Relaxed structures: β-Al0.25In0.25Ga1.5O3/β-Al1.5In0.5O3 on β-Ga2O3(010)

Each layer is strained to the substrate's lattice, and an alloy is one ordered cell. In a superlattice, the layers' middles were held while the interfaces relaxed.

A superlattice of the two layers (Al25Ga20In11O84), relaxed in r2SCAN:
140
Lattice="5.809 0 0 -2.9251 11.8998 0 0 0 21.4784" pbc="T T T"
In 2.938 4.057 -0.002
In -0.071 7.882 0.043
O 0.148 10.027 -0.002
O 2.723 10.076 0.008
O 4.31 0.001 1.536
Ga 1.281 1.753 1.52
O 4.327 3.92 1.53
Ga 0.021 4.899 1.543
Al 1.549 10.083 1.536
O -1.455 11.749 1.499
O 1.484 3.786 1.553
Ga 2.899 7.153 1.581
O 1.364 8.172 1.624
O -1.329 8.022 1.7
Ga 4.31 0.957 3.096
O 0.116 1.827 3.077
O 2.7 1.883 3.09
In 2.982 4.031 3.094
O 0.08 5.971 3.056
O 2.849 6.15 3.111
Ga -0.052 7.933 3.129
O 0.164 9.902 3.097
O 2.658 9.994 3.092
Ga -1.49 10.777 3.069
Ga 1.283 1.776 4.626
O 1.488 3.822 4.626
O 4.365 3.966 4.626
Ga 0.044 4.976 4.626
Ga 2.921 7.195 4.626
O -1.253 8.007 4.626
O 1.318 8.125 4.626
Al 1.507 10.015 4.626
O -1.467 11.759 4.626
O 1.371 11.841 4.626
Ga 4.303 0.946 6.168
O 0.108 1.821 6.168
O 2.705 1.899 6.168
In 2.989 4.064 6.168
O 0.098 5.99 6.168
O 2.887 6.193 6.168
Ga -0.062 7.92 6.168
O 0.155 9.881 6.168
O 2.657 9.943 6.168
Ga -1.503 10.758 6.168
Ga 1.268 1.774 7.723
O 1.477 3.813 7.706
O 4.368 3.963 7.713
Ga 0.041 4.987 7.738
Ga 2.925 7.184 7.708
O -1.242 7.972 7.695
O 1.328 8.131 7.718
Al 1.511 10.046 7.725
O -1.458 11.77 7.706
O 1.374 11.872 7.723
In 2.971 4.024 9.246
O 2.847 6.142 9.22
Ga -0.038 7.921 9.206
O 0.163 9.913 9.237
Ga 4.323 0.968 9.277
O 0.153 1.797 9.319
O 2.694 1.882 9.31
O 0.098 5.925 9.346
O 2.662 10.029 9.251
Ga -1.482 10.808 9.278
O -1.323 8.022 10.624
Ga 2.907 7.148 10.749
O 1.374 8.178 10.7
Al 1.315 1.751 10.822
O 1.426 3.749 10.783
O 4.349 4.005 10.785
Al 0.037 4.86 10.789
Al 1.547 10.099 10.803
O -1.448 11.801 10.834
O 4.308 0.023 10.851
Al 4.338 1.001 12.33
O 0.147 1.758 12.326
O 2.735 1.869 12.304
In 2.94 4.045 12.306
O 0.101 5.715 12.345
O 2.841 6.209 12.35
In -0.057 7.855 12.277
O 0.147 10.018 12.324
O 2.733 10.081 12.315
Al -1.466 10.862 12.333
O 4.318 0.096 13.849
Al 1.301 1.734 13.85
O 1.419 3.697 13.84
O 4.314 3.94 13.849
O -1.421 7.971 13.834
O 1.46 8.196 13.837
O -1.44 11.79 13.843
Al 0.011 4.778 13.851
Al 2.88 7.138 13.859
Al 1.569 10.151 13.85
Al 4.338 1.009 15.373
O 0.153 1.749 15.373
O 2.728 1.858 15.373
In 2.916 4.031 15.373
O 0.086 5.696 15.373
O 2.798 6.204 15.373
In -0.032 7.869 15.373
O 0.156 10.042 15.373
O 2.731 10.15 15.373
Al -1.454 10.89 15.373
O 4.317 0.108 16.9
Al 1.305 1.728 16.9
O 1.409 3.698 16.9
O 4.307 3.95 16.9
Al 0.005 4.781 16.9
Al 2.879 7.119 16.9
O -1.423 7.95 16.9
O 1.475 8.202 16.9
Al 1.579 10.171 16.9
O -1.433 11.792 16.9
Al 4.341 1.015 18.412
O 0.154 1.756 18.416
O 2.728 1.858 18.427
In 2.919 4.044 18.424
O 0.085 5.704 18.409
O 2.808 6.216 18.43
In -0.041 7.865 18.435
O 0.155 10.029 18.409
O 2.739 10.121 18.414
Al -1.454 10.875 18.418
O 4.317 0.046 19.887
Al 1.325 1.734 19.919
O 1.424 3.718 19.938
O 4.317 3.945 19.942
Al 0.011 4.78 19.925
Al 2.879 7.146 19.946
Al 1.579 10.127 19.936
O -1.448 11.778 19.948
O -1.436 8.005 19.965
O 1.454 8.195 19.962
O 0.155 1.808 21.415
O 2.689 1.89 21.424
O 0.094 5.766 21.39
Ga 4.321 0.991 21.46
O 2.851 6.217 21.455
Al -1.472 10.848 21.457
